Relaxed structures: Fm-3m NdSb(100) on P4/nmm CaHBr(001)

4 cells of NdSb(100) on 5 of CaHBr(001), with [01-1] along [120]; the film is strained by −4.9% and −4.9% in the plane and +0.2% along its normal. The learned potential PET-MAD placed the film on the substrate, for up to three pairs of terminations. DFT then relaxed up to 6 Å on each side of the interface, with the rest of the substrate held and the rest of the film rigid, and the same atoms of each slab alone.

The interface (30 Br, 30 Ca, 30 H, 16 Nd and 16 Sb atoms), relaxed in r2SCAN+rVV10:
122
Lattice="3.8405 7.681 0 -7.681 3.8405 0 0 0 48" pbc="T T F"
Br -5.762 3.845 6.771
Br -1.922 3.845 6.771
Br 1.919 3.845 6.771
Br -1.922 7.685 6.771
Br 1.919 7.685 6.771
Ca -3.842 1.923 8.128
Ca -0.001 1.923 8.128
Ca -3.842 5.763 8.128
Ca -0.001 5.763 8.128
Ca -3.842 9.604 8.128
H -0.001 0.002 9.415
H -1.927 1.922 9.414
H -3.841 3.843 9.415
H -0.001 3.843 9.415
H -5.767 5.762 9.414
H -1.927 5.762 9.414
H 1.914 5.762 9.414
H -3.841 7.683 9.415
H -0.001 7.683 9.415
H -1.927 9.603 9.414
Ca -5.767 3.843 10.709
Ca -1.926 3.843 10.709
Ca 1.914 3.843 10.709
Ca -1.926 7.683 10.709
Ca 1.914 7.683 10.709
Br -3.841 1.92 12.009
Br 0 1.92 12.009
Br -3.84 5.761 12.009
Br 0 5.761 12.009
Br -3.841 9.601 12.009
Br -5.761 3.84 14.68
Br -1.92 3.841 14.68
Br 1.92 3.841 14.68
Br -1.92 7.681 14.68
Br 1.92 7.681 14.68
Ca -3.841 1.92 15.992
Ca 0 1.92 15.992
Ca -3.84 5.761 15.992
Ca 0 5.761 15.992
Ca -3.841 9.601 15.992
H 0 0 17.284
H -1.92 1.92 17.284
H -3.841 3.84 17.284
H 0 3.84 17.284
H -5.761 5.761 17.284
H -1.92 5.761 17.284
H 1.92 5.761 17.284
H -3.841 7.681 17.284
H 0 7.681 17.284
H -1.92 9.601 17.284
Ca -5.761 3.84 18.577
Ca -1.92 3.841 18.577
Ca 1.92 3.841 18.577
Ca -1.92 7.681 18.577
Ca 1.92 7.681 18.577
Br -3.841 1.92 19.889
Br 0 1.92 19.889
Br -3.84 5.761 19.889
Br 0 5.761 19.889
Br -3.841 9.601 19.889
Br -5.761 3.84 22.56
Br -1.92 3.841 22.56
Br 1.92 3.841 22.56
Br -1.92 7.681 22.56
Br 1.92 7.681 22.56
Ca -3.844 5.756 23.848
Ca -3.847 1.924 23.874
Ca 0.004 1.926 23.857
Ca 0.002 5.756 23.875
Ca -3.838 9.602 23.866
H -1.915 1.929 25.142
H 0.005 3.832 25.142
H 1.939 5.756 25.132
H -0.004 7.679 25.12
H -1.935 9.605 25.137
H 0.008 0.022 25.153
H -3.848 3.855 25.158
H -5.751 5.761 25.176
H -1.941 5.754 25.152
H -3.844 7.656 25.163
Ca -1.923 3.839 26.43
Ca -5.755 7.682 26.444
Ca -1.923 7.673 26.411
Ca 1.922 7.687 26.391
Ca -5.766 3.843 26.455
Br 0.042 5.771 27.674
Br -3.833 9.617 27.742
Br -0.043 9.562 27.691
Br -0.027 1.987 27.806
Br -3.821 5.705 27.883
Sb -2.84 2.247 31.331
Sb -6.685 4.157 31.299
Sb -0.931 6.097 31.331
Sb -4.78 8.014 31.305
Nd -3.809 5.136 31.41
Nd 0.031 3.201 31.465
Nd 1.951 7.046 31.541
Nd -1.887 8.972 31.51
Nd -2.848 2.253 34.6
Sb 0.032 3.207 34.628
Nd -6.684 4.171 34.59
Sb -3.81 5.129 34.613
Nd -0.934 6.085 34.6
Nd -4.77 8.003 34.592
Sb -1.889 8.969 34.644
Sb 1.952 7.048 34.657
Sb -2.849 2.248 37.821
Nd 0.031 3.207 37.842
Sb -6.689 4.169 37.821
Nd -3.809 5.127 37.842
Sb -0.929 6.089 37.821
Nd 1.951 7.047 37.842
Sb -4.769 8.009 37.821
Nd -1.889 8.968 37.842
Nd -2.848 2.255 41.042
Nd -6.688 4.175 41.042
Nd -0.928 6.095 41.042
Nd -4.768 8.015 41.042
Sb 0.031 3.215 41.239
Sb -3.809 5.135 41.239
Sb 1.951 7.056 41.239
Sb -1.889 8.976 41.239

The strained slab of Fm-3m NdSb(100) alone (16 Nd and 16 Sb atoms), relaxed in r2SCAN+rVV10:
32
Lattice="3.8405 7.681 0 -7.681 3.8405 0 0 0 24" pbc="T T F"
Sb -2.851 2.243 7.094
Sb -6.691 4.163 7.094
Sb -0.93 6.084 7.094
Sb -4.771 8.004 7.093
Nd 0.03 3.203 7.305
Nd -3.811 5.123 7.305
Nd 1.95 7.044 7.305
Nd -1.891 8.964 7.305
Nd -2.851 2.241 10.394
Nd -6.691 4.161 10.394
Nd -0.93 6.082 10.394
Nd -4.771 8.002 10.394
Sb 0.03 3.201 10.453
Sb -3.811 5.121 10.453
Sb 1.95 7.042 10.453
Sb -1.891 8.962 10.453
Sb -2.85 2.239 13.633
Sb -6.691 4.159 13.633
Sb -0.93 6.079 13.633
Sb -4.771 7.999 13.633
Nd 0.03 3.197 13.655
Nd -3.811 5.117 13.655
Nd 1.95 7.038 13.655
Nd -1.89 8.958 13.655
Nd -2.849 2.245 16.854
Nd -6.689 4.165 16.854
Nd -0.929 6.085 16.854
Nd -4.769 8.006 16.854
Sb 0.03 3.205 17.052
Sb -3.811 5.126 17.052
Sb 1.95 7.046 17.052
Sb -1.89 8.966 17.052
